Relaxed structures from a DFT study of SiHN(CH3)2 adsorbed on Co/Si-terminated CoSi2(110)

They can include metastable forms and reference structures, such as a clean host or a free molecule. Learned potentials proposed many of the starting structures, and made any amorphous part.

A slab (C2Co30H7NSi61), relaxed in rev-vdW-DF2 with the first 54 atoms held:
101
Lattice="11.3475 0 0 -3.7825 10.6985 0 0 0 25" pbc="T T F"
Co 0 0 6
Si 6.935 0.446 6
Si 9.456 1.337 6
Co 5.043 1.783 6
Si 0.63 2.229 6
Si 3.152 3.12 6
Co -1.261 3.566 6
Si 5.674 4.012 6
Si 8.195 4.904 6
Co 3.783 5.349 6
Si -0.63 5.795 6
Si 1.891 6.687 6
Co -2.522 7.132 6
Si 4.413 7.578 6
Si 6.935 8.47 6
Co 2.522 8.915 6
Si -1.891 9.361 6
Si 0.63 10.253 6
Si 1.261 0.446 7.891
Co 8.195 0.892 7.891
Si 3.783 1.337 7.891
Si 6.304 2.229 7.891
Co 1.891 2.675 7.891
Si 8.826 3.12 7.891
Si 0 4.012 7.891
Co 6.935 4.458 7.891
Si 2.522 4.904 7.891
Si 5.043 5.795 7.891
Co 0.63 6.241 7.891
Si 7.565 6.687 7.891
Si -1.261 7.578 7.891
Co 5.674 8.024 7.891
Si 1.261 8.47 7.891
Si 3.782 9.361 7.891
Co -0.63 9.807 7.891
Si 6.304 10.253 7.891
Co 0 0 9.783
Si 6.935 0.446 9.783
Si 9.456 1.337 9.783
Co 5.043 1.783 9.783
Si 0.63 2.229 9.783
Si 3.152 3.12 9.783
Co -1.261 3.566 9.783
Si 5.674 4.012 9.783
Si 8.195 4.904 9.783
Co 3.783 5.349 9.783
Si -0.63 5.795 9.783
Si 1.891 6.687 9.783
Co -2.522 7.132 9.783
Si 4.413 7.578 9.783
Si 6.935 8.47 9.783
Co 2.522 8.915 9.783
Si -1.891 9.361 9.783
Si 0.63 10.253 9.783
Co 1.875 2.668 11.617
Co 0.634 6.236 11.64
Co -0.635 9.807 11.622
Si 1.249 0.44 11.707
Co 8.193 0.887 11.674
Si 3.775 1.346 11.675
Si 6.292 2.231 11.688
Si 8.838 3.119 11.697
Si -0.015 4.009 11.702
Co 6.948 4.461 11.655
Si 2.522 4.886 11.668
Si 5.037 5.786 11.682
Si 7.571 6.693 11.695
Si -1.266 7.578 11.712
Co 5.66 8.029 11.691
Si 1.238 8.457 11.669
Si 3.755 9.361 11.694
Si 6.315 10.259 11.698
Si 6.863 0.415 13.504
Si 9.479 1.34 13.523
Co 5.015 1.79 13.543
Si 5.637 4.007 13.504
Si 8.217 4.913 13.525
Co 3.766 5.328 13.534
Si 4.284 7.565 13.483
Si 6.979 8.489 13.506
Co 0.002 0.007 13.582
Si 0.683 2.255 13.557
Si 3.098 3.1 13.555
Co -1.261 3.564 13.578
Si -0.592 5.8 13.551
Si 1.831 6.586 13.626
Co -2.519 7.137 13.575
Co 2.405 8.917 13.584
Si -1.843 9.396 13.563
Si 0.534 10.285 13.595
Si 1.335 8.289 15.436
H -0.091 8.085 15.819
H 4.027 8.836 16.183
N 2.14 8.297 16.95
C 3.56 8.557 17.137
H 4.076 7.666 17.536
H 3.707 9.387 17.851
H 0.381 7.814 18.011
C 1.448 7.992 18.196
H 1.875 7.09 18.668
H 1.546 8.829 18.909

A slab (C2Co30H7NSi61), relaxed in rev-vdW-DF2 with the first 54 atoms held:
101
Lattice="11.3475 0 0 -3.7825 10.6985 0 0 0 25" pbc="T T F"
Co 0 0 6
Si 6.935 0.446 6
Si 9.456 1.337 6
Co 5.043 1.783 6
Si 0.63 2.229 6
Si 3.152 3.12 6
Co -1.261 3.566 6
Si 5.674 4.012 6
Si 8.195 4.904 6
Co 3.783 5.349 6
Si -0.63 5.795 6
Si 1.891 6.687 6
Co -2.522 7.132 6
Si 4.413 7.578 6
Si 6.935 8.47 6
Co 2.522 8.915 6
Si -1.891 9.361 6
Si 0.63 10.253 6
Si 1.261 0.446 7.891
Co 8.195 0.892 7.891
Si 3.783 1.337 7.891
Si 6.304 2.229 7.891
Co 1.891 2.675 7.891
Si 8.826 3.12 7.891
Si 0 4.012 7.891
Co 6.935 4.458 7.891
Si 2.522 4.904 7.891
Si 5.043 5.795 7.891
Co 0.63 6.241 7.891
Si 7.565 6.687 7.891
Si -1.261 7.578 7.891
Co 5.674 8.024 7.891
Si 1.261 8.47 7.891
Si 3.782 9.361 7.891
Co -0.63 9.807 7.891
Si 6.304 10.253 7.891
Co 0 0 9.783
Si 6.935 0.446 9.783
Si 9.456 1.337 9.783
Co 5.043 1.783 9.783
Si 0.63 2.229 9.783
Si 3.152 3.12 9.783
Co -1.261 3.566 9.783
Si 5.674 4.012 9.783
Si 8.195 4.904 9.783
Co 3.783 5.349 9.783
Si -0.63 5.795 9.783
Si 1.891 6.687 9.783
Co -2.522 7.132 9.783
Si 4.413 7.578 9.783
Si 6.935 8.47 9.783
Co 2.522 8.915 9.783
Si -1.891 9.361 9.783
Si 0.63 10.253 9.783
Co 8.182 0.934 11.646
Co 1.867 2.649 11.636
Si 0.009 4.012 11.647
Co 6.99 4.437 11.612
Co 5.64 8.015 11.615
Si 1.236 0.403 11.661
Si 3.783 1.366 11.685
Si 6.27 2.252 11.704
Si 2.541 4.863 11.703
Si 5.093 5.769 11.659
Si 7.553 6.688 11.672
Si -1.268 7.621 11.656
Si 1.276 8.498 11.696
Si 3.782 9.386 11.683
Co -0.613 9.838 11.685
Si 6.274 10.253 11.685
Si 8.894 3.133 11.752
Co 0.664 6.257 11.776
Si 0.602 2.105 13.448
Si -0.797 5.812 13.385
Co 3.939 5.176 13.497
Co 8.776 7.154 13.521
Si 6.83 8.437 13.549
Co 2.554 8.949 13.542
Si -1.948 9.35 13.487
Si 6.889 0.547 13.557
Si 9.399 1.364 13.586
Co 4.936 1.963 13.586
Si 5.947 4.047 13.638
Si 8.2 4.873 13.598
Si 2.046 6.665 13.598
Si 4.437 7.499 13.57
Si 0.698 10.344 13.552
Co 7.508 10.661 13.556
Si 2.862 3.104 13.7
Co -1.079 3.634 13.684
Si 0.831 4.1 14.989
N 1.551 5.896 15.368
H -0.32 6.928 15.566
H 3.505 5.087 15.739
C 0.597 6.742 16.144
C 2.767 5.75 16.223
H 0.76 3.683 16.433
H 3.231 6.736 16.379
H 1.069 7.713 16.363
H 0.334 6.232 17.085
H 2.482 5.312 17.192

A slab (C2Co30H7NSi61), relaxed in rev-vdW-DF2 with the first 54 atoms held:
101
Lattice="11.3475 0 0 -3.7825 10.6985 0 0 0 25" pbc="T T F"
Co 0 0 6
Si 6.935 0.446 6
Si 9.456 1.337 6
Co 5.043 1.783 6
Si 0.63 2.229 6
Si 3.152 3.12 6
Co -1.261 3.566 6
Si 5.674 4.012 6
Si 8.195 4.904 6
Co 3.783 5.349 6
Si -0.63 5.795 6
Si 1.891 6.687 6
Co -2.522 7.132 6
Si 4.413 7.578 6
Si 6.935 8.47 6
Co 2.522 8.915 6
Si -1.891 9.361 6
Si 0.63 10.253 6
Si 1.261 0.446 7.891
Co 8.195 0.892 7.891
Si 3.783 1.337 7.891
Si 6.304 2.229 7.891
Co 1.891 2.675 7.891
Si 8.826 3.12 7.891
Si 0 4.012 7.891
Co 6.935 4.458 7.891
Si 2.522 4.904 7.891
Si 5.043 5.795 7.891
Co 0.63 6.241 7.891
Si 7.565 6.687 7.891
Si -1.261 7.578 7.891
Co 5.674 8.024 7.891
Si 1.261 8.47 7.891
Si 3.782 9.361 7.891
Co -0.63 9.807 7.891
Si 6.304 10.253 7.891
Co 0 0 9.783
Si 6.935 0.446 9.783
Si 9.456 1.337 9.783
Co 5.043 1.783 9.783
Si 0.63 2.229 9.783
Si 3.152 3.12 9.783
Co -1.261 3.566 9.783
Si 5.674 4.012 9.783
Si 8.195 4.904 9.783
Co 3.783 5.349 9.783
Si -0.63 5.795 9.783
Si 1.891 6.687 9.783
Co -2.522 7.132 9.783
Si 4.413 7.578 9.783
Si 6.935 8.47 9.783
Co 2.522 8.915 9.783
Si -1.891 9.361 9.783
Si 0.63 10.253 9.783
Co 1.895 2.671 11.64
Co 0.625 6.24 11.621
Co -0.647 9.8 11.617
Si 1.246 0.443 11.702
Co 8.209 0.895 11.656
Si 3.783 1.319 11.668
Si 6.298 2.22 11.682
Si 8.833 3.127 11.695
Si -0.005 4.012 11.712
Co 6.921 4.463 11.692
Si 2.5 4.891 11.671
Si 5.016 5.795 11.695
Si 7.577 6.694 11.698
Si -1.272 7.572 11.707
Co 5.672 8.02 11.674
Si 1.254 8.478 11.675
Si 3.771 9.363 11.687
Si 6.317 10.251 11.697
Si 6.898 0.441 13.504
Si 9.479 1.347 13.525
Co 5.027 1.762 13.533
Si 5.544 3.999 13.482
Si 8.243 4.924 13.504
Si 4.344 7.549 13.506
Si 6.959 8.473 13.524
Co 2.494 8.922 13.543
Si 0.67 2.235 13.552
Si 3.092 3.019 13.624
Co -1.257 3.571 13.576
Co 3.667 5.354 13.586
Si -0.581 5.83 13.564
Si 1.796 6.718 13.592
Co -2.518 7.139 13.582
Si -1.838 9.388 13.558
Si 0.576 10.233 13.555
Co -3.781 10.697 13.579
Si 2.615 4.71 15.442
H 1.189 4.529 15.835
H 5.32 5.22 16.181
N 3.433 4.684 16.95
C 4.858 4.918 17.13
H 5.365 4.008 17.497
H 5.023 5.724 17.868
H 1.676 4.208 18.017
C 2.747 4.363 18.195
H 3.163 3.442 18.642
H 2.869 5.18 18.927

A slab (C2Co30H7NSi61), relaxed in rev-vdW-DF2 with the first 54 atoms held:
101
Lattice="11.3475 0 0 -3.7825 10.6985 0 0 0 25" pbc="T T F"
Co 0 0 6
Si 6.935 0.446 6
Si 9.456 1.337 6
Co 5.043 1.783 6
Si 0.63 2.229 6
Si 3.152 3.12 6
Co -1.261 3.566 6
Si 5.674 4.012 6
Si 8.195 4.904 6
Co 3.783 5.349 6
Si -0.63 5.795 6
Si 1.891 6.687 6
Co -2.522 7.132 6
Si 4.413 7.578 6
Si 6.935 8.47 6
Co 2.522 8.915 6
Si -1.891 9.361 6
Si 0.63 10.253 6
Si 1.261 0.446 7.891
Co 8.195 0.892 7.891
Si 3.783 1.337 7.891
Si 6.304 2.229 7.891
Co 1.891 2.675 7.891
Si 8.826 3.12 7.891
Si 0 4.012 7.891
Co 6.935 4.458 7.891
Si 2.522 4.904 7.891
Si 5.043 5.795 7.891
Co 0.63 6.241 7.891
Si 7.565 6.687 7.891
Si -1.261 7.578 7.891
Co 5.674 8.024 7.891
Si 1.261 8.47 7.891
Si 3.782 9.361 7.891
Co -0.63 9.807 7.891
Si 6.304 10.253 7.891
Co 0 0 9.783
Si 6.935 0.446 9.783
Si 9.456 1.337 9.783
Co 5.043 1.783 9.783
Si 0.63 2.229 9.783
Si 3.152 3.12 9.783
Co -1.261 3.566 9.783
Si 5.674 4.012 9.783
Si 8.195 4.904 9.783
Co 3.783 5.349 9.783
Si -0.63 5.795 9.783
Si 1.891 6.687 9.783
Co -2.522 7.132 9.783
Si 4.413 7.578 9.783
Si 6.935 8.47 9.783
Co 2.522 8.915 9.783
Si -1.891 9.361 9.783
Si 0.63 10.253 9.783
Co 8.234 0.879 11.595
Si 3.705 1.361 11.595
Si 2.464 4.921 11.614
Co 0.604 6.262 11.621
Co 5.668 8.012 11.623
Si 1.238 0.414 11.713
Si 6.327 2.135 11.688
Co 1.878 2.675 11.698
Si 8.848 3.093 11.7
Si -0.019 4.023 11.694
Si 5.038 5.804 11.667
Si 7.539 6.658 11.68
Si -1.295 7.593 11.713
Si 1.254 8.461 11.656
Si 3.784 9.346 11.676
Co -0.586 9.844 11.689
Si 6.321 10.233 11.699
Co 6.868 4.377 11.81
Co 5.072 1.098 13.414
Co 3.714 5.316 13.442
Si 0.578 2.162 13.518
Si 5.469 3.733 13.504
Si 8.299 4.913 13.455
Si -0.588 5.807 13.548
Si 4.313 7.583 13.522
Co 2.42 9.002 13.537
Si 7.194 0.379 13.566
Si 9.435 1.31 13.586
Co -1.238 3.556 13.574
Si 1.857 6.725 13.561
Co 8.773 7.106 13.564
Si 6.851 8.4 13.559
Si -1.933 9.332 13.577
Co 7.533 10.646 13.574
Si 2.966 3.15 13.652
Si 0.334 9.831 13.908
Si 4.283 2.012 15.222
N 5.522 3.467 15.472
H 7.221 2.185 15.557
H 4.058 4.984 15.789
C 6.782 3.02 16.118
H 7.505 3.849 16.14
C 5.007 4.637 16.23
H 5.738 5.459 16.196
H 3.932 1.656 16.64
H 6.571 2.696 17.15
H 4.828 4.344 17.278

A slab (C2Co30H7NSi61), relaxed in rev-vdW-DF2 with the first 54 atoms held:
101
Lattice="11.3475 0 0 -3.7825 10.6985 0 0 0 25" pbc="T T F"
Co 0 0 6
Si 6.935 0.446 6
Si 9.456 1.337 6
Co 5.043 1.783 6
Si 0.63 2.229 6
Si 3.152 3.12 6
Co -1.261 3.566 6
Si 5.674 4.012 6
Si 8.195 4.904 6
Co 3.783 5.349 6
Si -0.63 5.795 6
Si 1.891 6.687 6
Co -2.522 7.132 6
Si 4.413 7.578 6
Si 6.935 8.47 6
Co 2.522 8.915 6
Si -1.891 9.361 6
Si 0.63 10.253 6
Si 1.261 0.446 7.891
Co 8.195 0.892 7.891
Si 3.783 1.337 7.891
Si 6.304 2.229 7.891
Co 1.891 2.675 7.891
Si 8.826 3.12 7.891
Si 0 4.012 7.891
Co 6.935 4.458 7.891
Si 2.522 4.904 7.891
Si 5.043 5.795 7.891
Co 0.63 6.241 7.891
Si 7.565 6.687 7.891
Si -1.261 7.578 7.891
Co 5.674 8.024 7.891
Si 1.261 8.47 7.891
Si 3.782 9.361 7.891
Co -0.63 9.807 7.891
Si 6.304 10.253 7.891
Co 0 0 9.783
Si 6.935 0.446 9.783
Si 9.456 1.337 9.783
Co 5.043 1.783 9.783
Si 0.63 2.229 9.783
Si 3.152 3.12 9.783
Co -1.261 3.566 9.783
Si 5.674 4.012 9.783
Si 8.195 4.904 9.783
Co 3.783 5.349 9.783
Si -0.63 5.795 9.783
Si 1.891 6.687 9.783
Co -2.522 7.132 9.783
Si 4.413 7.578 9.783
Si 6.935 8.47 9.783
Co 2.522 8.915 9.783
Si -1.891 9.361 9.783
Si 0.63 10.253 9.783
Co 8.205 0.905 11.604
Co 1.918 2.671 11.636
Co 6.92 4.428 11.636
Co 0.633 6.26 11.65
Co -0.645 9.8 11.601
Si 1.249 0.447 11.7
Si 3.818 1.333 11.738
Si 6.269 2.206 11.743
Si 8.853 3.13 11.71
Si 0.013 4.012 11.696
Si 2.532 4.91 11.692
Si 5.036 5.788 11.691
Si 7.556 6.667 11.693
Si -1.292 7.574 11.702
Co 5.664 8.033 11.654
Si 1.279 8.489 11.711
Si 3.756 9.37 11.709
Si 6.319 10.267 11.697
Si 7.203 0.496 13.537
Si -0.619 5.811 13.531
Si 1.895 6.733 13.539
Si 4.37 7.616 13.534
Si 6.922 8.475 13.537
Si 0.387 10.118 13.535
Co 0.005 0.016 13.561
Si 9.47 1.351 13.58
Si 0.695 2.265 13.571
Si 3.155 3.112 13.573
Co -1.234 3.583 13.573
Si 5.681 4.005 13.575
Si 8.143 4.871 13.567
Co 3.779 5.363 13.552
Co 8.798 7.102 13.564
Si -1.913 9.343 13.586
Co 5.069 1.693 13.715
Co 2.489 9.011 13.665
Si 5.652 0.048 15.201
H 5.066 1.715 15.288
H 2.621 8.578 16.693
N 1.931 10.561 16.892
H 5.036 1.805 17.366
C 2.371 9.301 17.482
C 5.359 0.884 17.867
H 1.573 8.868 18.112
H 3.265 9.457 18.11
H 4.536 0.532 18.514
H 6.225 1.123 18.51
